Relaxed structures from a DFT study of these cases:
- H2 adsorbed on a full inhibitor layer of hexafluoroacetylacetone (enol) (bound by Hhfac → C5HO2F6* + ½ H2; 2.6 per nm²) on bare Mo(110)
- the reaction C5HF6O2* + H2 → Hhfac + H* at a full inhibitor layer of hexafluoroacetylacetone (enol) (bound by Hhfac → C5HO2F6* + ½ H2; 2.6 per nm²) on bare Mo(110)

They can include metastable forms and reference structures, such as a clean host or a free molecule. Learned potentials proposed many of the starting structures, and made any amorphous part.

A slab (C20F24H4Mo88O8), relaxed in r2SCAN+rVV10 with the first 44 atoms held:
144
Lattice="12.9631 0 0 -6.1003 11.8623 0 0 0 27.5" pbc="T T F"
Mo 6.482 0 6
Mo 9.15 0.539 6
Mo 11.819 1.078 6
Mo 1.525 1.618 6
Mo 4.194 2.157 6
Mo 6.863 2.696 6
Mo 9.532 3.235 6
Mo -0.762 3.774 6
Mo 1.906 4.314 6
Mo 4.575 4.853 6
Mo 7.244 5.392 6
Mo -3.05 5.931 6
Mo -0.381 6.47 6
Mo 2.288 7.01 6
Mo 4.957 7.549 6
Mo 7.625 8.088 6
Mo -2.669 8.627 6
Mo 0 9.166 6
Mo 2.669 9.706 6
Mo 5.338 10.245 6
Mo -4.957 10.784 6
Mo -2.288 11.323 6
Mo 0 0 8.223
Mo 2.669 0.539 8.223
Mo 5.338 1.078 8.223
Mo 8.007 1.618 8.223
Mo 10.676 2.157 8.223
Mo 0.381 2.696 8.223
Mo 3.05 3.235 8.223
Mo 5.719 3.774 8.223
Mo 8.388 4.314 8.223
Mo -1.906 4.853 8.223
Mo 0.763 5.392 8.223
Mo 3.431 5.931 8.223
Mo 6.1 6.47 8.223
Mo 8.769 7.01 8.223
Mo -1.525 7.549 8.223
Mo 1.144 8.088 8.223
Mo 3.813 8.627 8.223
Mo 6.482 9.166 8.223
Mo -3.813 9.706 8.223
Mo -1.144 10.245 8.223
Mo 1.525 10.784 8.223
Mo 4.194 11.323 8.223
Mo 9.147 0.541 10.4
Mo 9.565 3.206 10.427
Mo 1.917 4.309 10.428
Mo 4.579 4.884 10.442
Mo 9.89 5.944 10.437
Mo 2.294 7.034 10.444
Mo -2.692 8.611 10.423
Mo -0.026 9.168 10.445
Mo 2.634 9.738 10.421
Mo -2.295 11.304 10.443
Mo 6.496 0.019 10.455
Mo 11.807 1.054 10.461
Mo 1.515 1.609 10.453
Mo 4.188 2.139 10.454
Mo 6.868 2.718 10.495
Mo -0.749 3.777 10.49
Mo 7.244 5.372 10.488
Mo -0.385 6.464 10.508
Mo 4.978 7.573 10.48
Mo 7.629 8.075 10.467
Mo 5.334 10.229 10.501
Mo -4.957 10.79 10.481
Mo 3.081 3.225 12.541
Mo -1.106 10.262 12.544
Mo 0.024 0.019 12.604
Mo 5.29 1.018 12.555
Mo 10.652 2.115 12.58
Mo 0.254 2.683 12.611
Mo 0.929 5.393 12.626
Mo 3.439 5.909 12.581
Mo 8.805 7.046 12.615
Mo 3.699 8.63 12.613
Mo -3.783 9.708 12.614
Mo 1.488 10.781 12.551
Mo 2.668 0.551 12.741
Mo 8.054 1.662 12.693
Mo 5.586 3.791 12.68
Mo 8.528 4.312 12.677
Mo 6.123 6.469 12.679
Mo -1.503 7.491 12.654
Mo 1.18 8.07 12.696
Mo 6.6 9.126 12.711
Mo 4.141 11.297 12.686
Mo -2.009 4.824 12.754
O 5.753 2.247 14.148
O 0.238 4.195 14.143
O 6.459 10.624 14.237
O 2.877 2.016 14.326
O 6.234 4.946 14.268
O 1.002 6.79 14.301
O 5.919 7.957 14.308
O -3.698 11.051 14.401
C 7.041 2.005 14.643
C 7.538 4.587 14.623
C -1.306 6.056 14.61
C -0.314 7.163 14.564
C 4.6 8.311 14.592
C 5.135 10.87 14.632
C 7.897 3.178 14.749
C -0.974 4.613 14.705
C 4.234 9.719 14.679
F 3.743 6.127 14.956
F 8.431 6.764 15.014
H 8.788 3.019 15.341
H -2.143 6.294 15.258
H 3.338 9.897 15.268
F 1.414 11.645 15.458
C 2.825 1.877 15.613
C 8.059 5.558 15.639
C 3.99 7.365 15.583
F 0.464 9.141 15.615
C -3.764 11.316 15.662
C 7.007 1.005 15.796
C -0.357 8.079 15.765
F 10.038 0.558 15.946
F 12.21 0.724 15.916
F -4.259 9.028 15.943
C 5.086 11.722 15.877
F 2.391 4.166 15.955
F -1.598 8.559 15.959
F 10.755 3.061 16.074
C -1.175 3.929 16.061
F 2.831 7.777 16.074
F 5.747 0.768 16.197
C 2.546 0.69 16.26
F 4.406 3.481 16.325
F 9.148 5.142 16.275
C 3.109 3.137 16.416
F -0.088 3.225 16.401
F 7.157 5.909 16.543
F 4.794 7.071 16.598
C -4.122 10.175 16.602
F 7.703 1.421 16.858
F 0.017 7.456 16.892
F -1.393 4.81 17.048
F 5.141 10.989 17.007
F -5.274 10.431 17.238
H 2.484 0.719 17.339
F -3.181 10.021 17.547
F 2.821 2.969 17.71

A slab (C20F24H6Mo88O8), relaxed in r2SCAN+rVV10 with the first 44 atoms held:
146
Lattice="12.9631 0 0 -6.1003 11.8623 0 0 0 27.5" pbc="T T F"
Mo 6.482 0 6
Mo 9.15 0.539 6
Mo 11.819 1.078 6
Mo 1.525 1.618 6
Mo 4.194 2.157 6
Mo 6.863 2.696 6
Mo 9.532 3.235 6
Mo -0.762 3.774 6
Mo 1.906 4.314 6
Mo 4.575 4.853 6
Mo 7.244 5.392 6
Mo -3.05 5.931 6
Mo -0.381 6.47 6
Mo 2.288 7.01 6
Mo 4.957 7.549 6
Mo 7.625 8.088 6
Mo -2.669 8.627 6
Mo 0 9.166 6
Mo 2.669 9.706 6
Mo 5.338 10.245 6
Mo -4.957 10.784 6
Mo -2.288 11.323 6
Mo 0 0 8.223
Mo 2.669 0.539 8.223
Mo 5.338 1.078 8.223
Mo 8.007 1.618 8.223
Mo 10.676 2.157 8.223
Mo 0.381 2.696 8.223
Mo 3.05 3.235 8.223
Mo 5.719 3.774 8.223
Mo 8.388 4.314 8.223
Mo -1.906 4.853 8.223
Mo 0.763 5.392 8.223
Mo 3.431 5.931 8.223
Mo 6.1 6.47 8.223
Mo 8.769 7.01 8.223
Mo -1.525 7.549 8.223
Mo 1.144 8.088 8.223
Mo 3.813 8.627 8.223
Mo 6.482 9.166 8.223
Mo -3.813 9.706 8.223
Mo -1.144 10.245 8.223
Mo 1.525 10.784 8.223
Mo 4.194 11.323 8.223
Mo 9.153 0.535 10.402
Mo 1.509 1.611 10.45
Mo 1.917 4.299 10.448
Mo 9.904 5.92 10.416
Mo 7.618 8.093 10.434
Mo -2.686 8.625 10.408
Mo -0.019 9.173 10.43
Mo 2.646 9.719 10.422
Mo 0.395 11.852 10.415
Mo 11.801 1.057 10.467
Mo 4.173 2.128 10.464
Mo 6.856 2.709 10.505
Mo 9.549 3.216 10.46
Mo -0.761 3.777 10.5
Mo 4.574 4.879 10.455
Mo 7.249 5.373 10.492
Mo -0.378 6.462 10.505
Mo 2.298 7.026 10.452
Mo 4.985 7.562 10.478
Mo 5.329 10.231 10.501
Mo -4.952 10.792 10.485
Mo -2.278 11.325 10.469
Mo 3.065 3.219 12.548
Mo 8.798 7.076 12.522
Mo -1.102 10.266 12.53
Mo 1.511 10.757 12.508
Mo 0.021 0.008 12.605
Mo 7.989 1.616 12.612
Mo 10.655 2.114 12.594
Mo 0.231 2.674 12.626
Mo 5.616 3.781 12.609
Mo 0.913 5.39 12.635
Mo 3.433 5.913 12.593
Mo -1.467 7.522 12.618
Mo 3.731 8.61 12.625
Mo -3.766 9.719 12.64
Mo 2.623 0.556 12.735
Mo 5.406 1.041 12.689
Mo -2.036 4.867 12.744
Mo 6.101 6.494 12.697
Mo 1.156 8.049 12.721
Mo 6.598 9.123 12.697
Mo 4.152 11.272 12.699
Mo 8.492 4.277 12.837
O 0.059 4.225 14.124
O 6.604 4.837 14.091
O 6.479 10.616 14.241
O 2.667 2.021 14.318
O 5.365 2.378 14.278
H 8.646 6.649 14.341
O 1.046 6.765 14.338
H 8.79 7.486 14.343
O 6.002 7.949 14.339
O -3.651 11.015 14.403
C 6.606 1.824 14.54
C 7.77 2.763 14.605
C -1.323 6.193 14.602
C -0.248 7.218 14.559
C 4.67 8.281 14.603
C 5.153 10.853 14.645
C -1.107 4.74 14.697
C 4.27 9.683 14.689
C 7.632 4.22 14.83
F 3.885 6.074 15.005
H 8.567 2.372 15.234
H -2.159 6.496 15.225
H 3.375 9.838 15.286
F 5.372 0.099 15.599
C 2.577 1.871 15.607
C 4.104 7.325 15.616
F 0.695 9.131 15.593
F 7.536 0.004 15.745
C 6.497 0.851 15.702
F 10.715 2.938 15.747
C -0.266 8.19 15.719
C -3.808 11.274 15.659
F 2.219 4.192 15.829
F -1.445 8.834 15.791
F 12.202 0.724 15.94
C 5.111 11.68 15.91
F 10.037 0.462 16.03
C -1.471 4.023 15.974
F -4.143 8.947 15.954
F 2.942 7.7 16.128
C 2.361 0.669 16.248
C 7.653 4.719 16.259
C 2.762 3.131 16.437
F 8.105 5.982 16.384
F 4.066 3.394 16.616
F -0.379 3.575 16.611
F 4.945 7.073 16.612
C -4.071 10.111 16.606
F 6.405 4.705 16.757
F -2.134 4.821 16.816
F 6.435 1.479 16.883
F -0.066 7.581 16.896
F 8.402 3.934 17.036
F 5.233 10.925 17.02
H 2.245 0.703 17.322
F -5.222 10.286 17.264
F -3.101 10.021 17.53
F 2.205 3.006 17.646

A slab (C20F24H6Mo88O8), relaxed in r2SCAN+rVV10 with the first 44 atoms held:
146
Lattice="12.9631 0 0 -6.1003 11.8623 0 0 0 27.5" pbc="T T F"
Mo 6.482 0 6
Mo 9.15 0.539 6
Mo 11.819 1.078 6
Mo 1.525 1.618 6
Mo 4.194 2.157 6
Mo 6.863 2.696 6
Mo 9.532 3.235 6
Mo -0.762 3.774 6
Mo 1.906 4.314 6
Mo 4.575 4.853 6
Mo 7.244 5.392 6
Mo -3.05 5.931 6
Mo -0.381 6.47 6
Mo 2.288 7.01 6
Mo 4.957 7.549 6
Mo 7.625 8.088 6
Mo -2.669 8.627 6
Mo 0 9.166 6
Mo 2.669 9.706 6
Mo 5.338 10.245 6
Mo -4.957 10.784 6
Mo -2.288 11.323 6
Mo 0 0 8.223
Mo 2.669 0.539 8.223
Mo 5.338 1.078 8.223
Mo 8.007 1.618 8.223
Mo 10.676 2.157 8.223
Mo 0.381 2.696 8.223
Mo 3.05 3.235 8.223
Mo 5.719 3.774 8.223
Mo 8.388 4.314 8.223
Mo -1.906 4.853 8.223
Mo 0.763 5.392 8.223
Mo 3.431 5.931 8.223
Mo 6.1 6.47 8.223
Mo 8.769 7.01 8.223
Mo -1.525 7.549 8.223
Mo 1.144 8.088 8.223
Mo 3.813 8.627 8.223
Mo 6.482 9.166 8.223
Mo -3.813 9.706 8.223
Mo -1.144 10.245 8.223
Mo 1.525 10.784 8.223
Mo 4.194 11.323 8.223
Mo 9.148 0.542 10.399
Mo 11.807 1.086 10.425
Mo 9.552 3.221 10.431
Mo 1.908 4.297 10.435
Mo 4.582 4.857 10.42
Mo 9.886 5.938 10.442
Mo 2.289 7.058 10.436
Mo -2.682 8.639 10.421
Mo -0.015 9.176 10.445
Mo 2.66 9.712 10.44
Mo 0.402 11.85 10.43
Mo 1.498 1.602 10.468
Mo 4.174 2.124 10.477
Mo 6.861 2.692 10.507
Mo -0.76 3.783 10.492
Mo 7.237 5.364 10.489
Mo -0.38 6.459 10.495
Mo 4.988 7.559 10.496
Mo 7.637 8.081 10.454
Mo 5.342 10.23 10.508
Mo -4.942 10.809 10.479
Mo -2.272 11.326 10.484
Mo 10.641 2.118 12.534
Mo 3.403 5.884 12.501
Mo 1.497 10.752 12.533
Mo 7.979 1.661 12.643
Mo 0.228 2.691 12.63
Mo 3.039 3.2 12.57
Mo 5.548 3.809 12.636
Mo 0.867 5.432 12.634
Mo 8.784 7.029 12.562
Mo -1.502 7.506 12.586
Mo 6.588 9.163 12.643
Mo -3.791 9.698 12.595
Mo -1.059 10.273 12.583
Mo 4.193 11.31 12.605
Mo 12.881 0.026 12.701
Mo 2.648 0.544 12.728
Mo 5.414 1.057 12.704
Mo 8.489 4.317 12.736
Mo 6.195 6.451 12.706
Mo 1.2 8.065 12.691
Mo -2.023 4.883 12.801
Mo 3.735 8.647 12.775
O -0.095 4.313 14.071
O 5.574 8.08 14.089
O 2.695 1.981 14.341
O 5.376 2.379 14.292
O 6.087 4.951 14.27
H 3.426 6.394 14.318
O 0.963 6.836 14.348
O 6.737 10.569 14.332
O -3.527 10.992 14.345
H 3.406 5.559 14.358
C -0.322 7.325 14.537
C 6.689 2.003 14.563
C 7.708 3.096 14.603
C 7.378 4.55 14.633
C -1.404 6.308 14.626
C 4.324 10.086 14.597
C 5.458 11.056 14.561
C -1.179 4.852 14.793
C 4.493 8.631 14.79
F -1.231 9.44 15.204
H 3.499 10.442 15.212
H 8.546 2.867 15.261
H -2.237 6.625 15.25
F -0.42 1.066 15.631
C 2.73 1.791 15.626
F 7.653 6.668 15.613
C -0.352 8.441 15.576
C -3.613 11.192 15.62
F 5.665 0.227 15.747
C 11.543 0.159 15.725
F 0.838 9.033 15.704
F 7.833 0.319 15.79
F 10.377 0.821 15.763
C 6.717 1.071 15.766
F -3.819 8.844 15.771
F 2.481 4.124 15.86
C 7.735 5.337 15.868
C 2.594 0.564 16.249
C -1.279 4.23 16.179
F 4.451 6.752 16.248
C 4.385 8.09 16.195
F 10.773 3.248 16.263
F 8.97 5.097 16.311
C 2.949 3.031 16.481
F -0.101 3.688 16.532
C -3.841 9.97 16.497
F 4.251 3.236 16.727
F -0.747 8.041 16.785
F 3.244 8.481 16.773
F 6.667 1.739 16.927
F 6.886 5.084 16.874
F 5.404 8.554 16.946
F 5.588 11.411 16.908
F -1.582 5.146 17.107
F -5.024 10.039 17.117
H 2.564 0.563 17.33
F -2.9 9.877 17.449
F 2.331 2.919 17.661

A slab (C20F24H4Mo88O8), relaxed in r2SCAN+rVV10 with the first 44 atoms held:
144
Lattice="12.9631 0 0 -6.1003 11.8623 0 0 0 27.5" pbc="T T F"
Mo 6.482 0 6
Mo 9.15 0.539 6
Mo 11.819 1.078 6
Mo 1.525 1.618 6
Mo 4.194 2.157 6
Mo 6.863 2.696 6
Mo 9.532 3.235 6
Mo -0.762 3.774 6
Mo 1.906 4.314 6
Mo 4.575 4.853 6
Mo 7.244 5.392 6
Mo -3.05 5.931 6
Mo -0.381 6.47 6
Mo 2.288 7.01 6
Mo 4.957 7.549 6
Mo 7.625 8.088 6
Mo -2.669 8.627 6
Mo 0 9.166 6
Mo 2.669 9.706 6
Mo 5.338 10.245 6
Mo -4.957 10.784 6
Mo -2.288 11.323 6
Mo 0 0 8.223
Mo 2.669 0.539 8.223
Mo 5.338 1.078 8.223
Mo 8.007 1.618 8.223
Mo 10.676 2.157 8.223
Mo 0.381 2.696 8.223
Mo 3.05 3.235 8.223
Mo 5.719 3.774 8.223
Mo 8.388 4.314 8.223
Mo -1.906 4.853 8.223
Mo 0.763 5.392 8.223
Mo 3.431 5.931 8.223
Mo 6.1 6.47 8.223
Mo 8.769 7.01 8.223
Mo -1.525 7.549 8.223
Mo 1.144 8.088 8.223
Mo 3.813 8.627 8.223
Mo 6.482 9.166 8.223
Mo -3.813 9.706 8.223
Mo -1.144 10.245 8.223
Mo 1.525 10.784 8.223
Mo 4.194 11.323 8.223
Mo 9.153 0.536 10.402
Mo 1.511 1.61 10.447
Mo 9.564 3.202 10.432
Mo 1.919 4.301 10.435
Mo 9.887 5.94 10.438
Mo 2.292 7.029 10.443
Mo -2.686 8.621 10.412
Mo -0.026 9.164 10.444
Mo 2.646 9.724 10.413
Mo 0.397 11.853 10.419
Mo 11.805 1.052 10.459
Mo 4.182 2.127 10.468
Mo 6.861 2.699 10.503
Mo -0.759 3.778 10.496
Mo 4.575 4.883 10.45
Mo 7.246 5.357 10.482
Mo -0.384 6.462 10.511
Mo 4.988 7.566 10.493
Mo 7.629 8.079 10.451
Mo 5.335 10.228 10.502
Mo -4.952 10.791 10.476
Mo -2.277 11.324 10.476
Mo 3.054 3.218 12.538
Mo -1.094 10.274 12.541
Mo 1.492 10.769 12.51
Mo 0.025 0.016 12.595
Mo 7.993 1.645 12.636
Mo 10.662 2.113 12.587
Mo 0.232 2.685 12.615
Mo 5.564 3.817 12.627
Mo 0.921 5.396 12.633
Mo 3.42 5.914 12.583
Mo 8.789 7.043 12.557
Mo 3.686 8.627 12.618
Mo -3.786 9.686 12.615
Mo 2.625 0.557 12.731
Mo 5.417 1.048 12.697
Mo 8.504 4.294 12.741
Mo 6.171 6.479 12.694
Mo -1.507 7.501 12.654
Mo 1.172 8.068 12.694
Mo 6.599 9.136 12.712
Mo 4.133 11.295 12.689
Mo -2.055 4.835 12.769
O 0.173 4.214 14.131
O 6.185 4.931 14.238
O 6.412 10.632 14.223
O 2.693 2.001 14.327
O 5.343 2.394 14.26
O 0.983 6.786 14.302
O 5.895 7.973 14.292
O -3.678 11.017 14.363
C 6.629 1.957 14.543
C 7.701 3.003 14.587
C -1.339 6.091 14.633
C -0.327 7.18 14.571
C 4.579 8.308 14.599
C 5.093 10.871 14.649
C 7.442 4.471 14.652
C -1.028 4.644 14.706
C 4.201 9.711 14.692
F 3.742 6.111 14.936
H 8.526 2.724 15.241
H -2.179 6.335 15.281
H 3.304 9.877 15.283
C 2.628 1.831 15.614
C 4.012 7.335 15.589
F 0.556 9.132 15.587
C -3.829 11.248 15.624
F 7.581 0.093 15.686
F 5.428 0.3 15.732
C 6.587 0.995 15.728
F 7.876 6.525 15.712
C -0.324 8.118 15.757
F -4.151 8.922 15.795
F 10.716 2.998 15.947
F 2.362 4.159 15.883
C 7.788 5.194 15.927
F -1.532 8.67 15.946
C 5.067 11.698 15.913
F 10.026 0.533 16.017
F 12.198 0.693 15.953
C -1.26 3.912 16.026
F 2.872 7.723 16.137
C 2.384 0.625 16.241
F -0.157 3.244 16.395
F 8.952 4.799 16.447
C 2.874 3.071 16.464
C -4.153 10.051 16.506
F 4.19 3.283 16.631
F 4.865 7.014 16.553
F 6.673 1.63 16.904
F 6.845 5.009 16.863
F 0.019 7.494 16.893
F -1.56 4.748 17.026
F 5.137 10.94 17.027
F 7.602 10.185 17.067
H 2.283 0.642 17.317
F -3.268 9.937 17.506
F 2.331 2.942 17.679

A slab (C15F18H4Mo88O6), relaxed in r2SCAN+rVV10 with the first 44 atoms held:
131
Lattice="12.9631 0 0 -6.1003 11.8623 0 0 0 27.5" pbc="T T F"
Mo 6.482 0 6
Mo 9.15 0.539 6
Mo 11.819 1.078 6
Mo 1.525 1.618 6
Mo 4.194 2.157 6
Mo 6.863 2.696 6
Mo 9.532 3.235 6
Mo -0.762 3.774 6
Mo 1.906 4.314 6
Mo 4.575 4.853 6
Mo 7.244 5.392 6
Mo -3.05 5.931 6
Mo -0.381 6.47 6
Mo 2.288 7.01 6
Mo 4.957 7.549 6
Mo 7.625 8.088 6
Mo -2.669 8.627 6
Mo 0 9.166 6
Mo 2.669 9.706 6
Mo 5.338 10.245 6
Mo -4.957 10.784 6
Mo -2.288 11.323 6
Mo 0 0 8.223
Mo 2.669 0.539 8.223
Mo 5.338 1.078 8.223
Mo 8.007 1.618 8.223
Mo 10.676 2.157 8.223
Mo 0.381 2.696 8.223
Mo 3.05 3.235 8.223
Mo 5.719 3.774 8.223
Mo 8.388 4.314 8.223
Mo -1.906 4.853 8.223
Mo 0.763 5.392 8.223
Mo 3.431 5.931 8.223
Mo 6.1 6.47 8.223
Mo 8.769 7.01 8.223
Mo -1.525 7.549 8.223
Mo 1.144 8.088 8.223
Mo 3.813 8.627 8.223
Mo 6.482 9.166 8.223
Mo -3.813 9.706 8.223
Mo -1.144 10.245 8.223
Mo 1.525 10.784 8.223
Mo 4.194 11.323 8.223
Mo 9.148 0.556 10.433
Mo 6.855 2.709 10.444
Mo 7.251 5.374 10.431
Mo 9.897 5.956 10.41
Mo -2.683 8.629 10.401
Mo 2.651 9.731 10.401
Mo 6.48 0.009 10.453
Mo 11.803 1.061 10.488
Mo 1.53 1.609 10.451
Mo 4.177 2.144 10.472
Mo 9.546 3.229 10.46
Mo -0.752 3.763 10.496
Mo 1.916 4.296 10.453
Mo 4.574 4.855 10.461
Mo -0.384 6.461 10.505
Mo 2.285 7 10.456
Mo 4.976 7.548 10.498
Mo 7.623 8.083 10.45
Mo -0.023 9.15 10.465
Mo 5.324 10.226 10.506
Mo -4.965 10.789 10.47
Mo -2.289 11.308 10.482
Mo 8.767 7.013 12.509
Mo 1.523 10.813 12.548
Mo 0.033 0.019 12.603
Mo 5.43 1.048 12.587
Mo 8.042 1.662 12.571
Mo 0.287 2.694 12.611
Mo 3.148 3.184 12.614
Mo 5.758 3.774 12.58
Mo 8.37 4.325 12.58
Mo -2.036 4.886 12.638
Mo 3.44 5.833 12.633
Mo 3.655 8.591 12.624
Mo -3.799 9.684 12.608
Mo -1.118 10.23 12.569
Mo 2.612 0.524 12.732
Mo 10.617 2.138 12.681
Mo 0.888 5.324 12.673
Mo 6.092 6.471 12.656
Mo -1.534 7.522 12.672
Mo 1.217 8.046 12.66
Mo 6.605 9.14 12.721
Mo 4.126 11.289 12.731
H -0.079 11.37 13.725
O 6.337 10.633 14.22
O 0.115 4.141 14.252
O 0.861 6.783 14.258
O 5.862 7.908 14.266
O 2.974 1.884 14.356
O -3.733 10.974 14.363
C -1.158 4.598 14.599
C -0.45 7.129 14.605
C 4.544 8.24 14.593
C -1.428 6.036 14.669
C 4.151 9.645 14.661
C 5.022 10.827 14.693
F 10.883 2.461 15.015
F 3.726 6.041 15.014
H 3.243 9.787 15.242
H -2.304 6.274 15.265
C 2.889 1.707 15.642
C -1.819 3.71 15.601
C 3.993 7.291 15.614
F 0.456 9.057 15.639
C -3.776 11.165 15.64
C -0.408 8.034 15.809
F -4.22 8.846 15.794
F 9.968 4.165 16.024
C 4.97 11.528 16.032
F 4.406 3.43 16.134
F -1.613 8.566 16.066
F 9.906 0.327 16.185
F 12.085 0.526 16.194
F 2.296 3.923 16.162
F 2.851 7.686 16.155
C 2.578 0.515 16.271
C 3.182 2.957 16.444
C -4.194 9.982 16.502
F 4.855 7.009 16.588
F -1.063 3.432 16.661
F -0.016 7.38 16.918
F 7.543 10.169 17.009
F 5.027 10.657 17.066
H 2.523 0.528 17.35
F -3.366 9.826 17.545
F 3.149 2.732 17.759
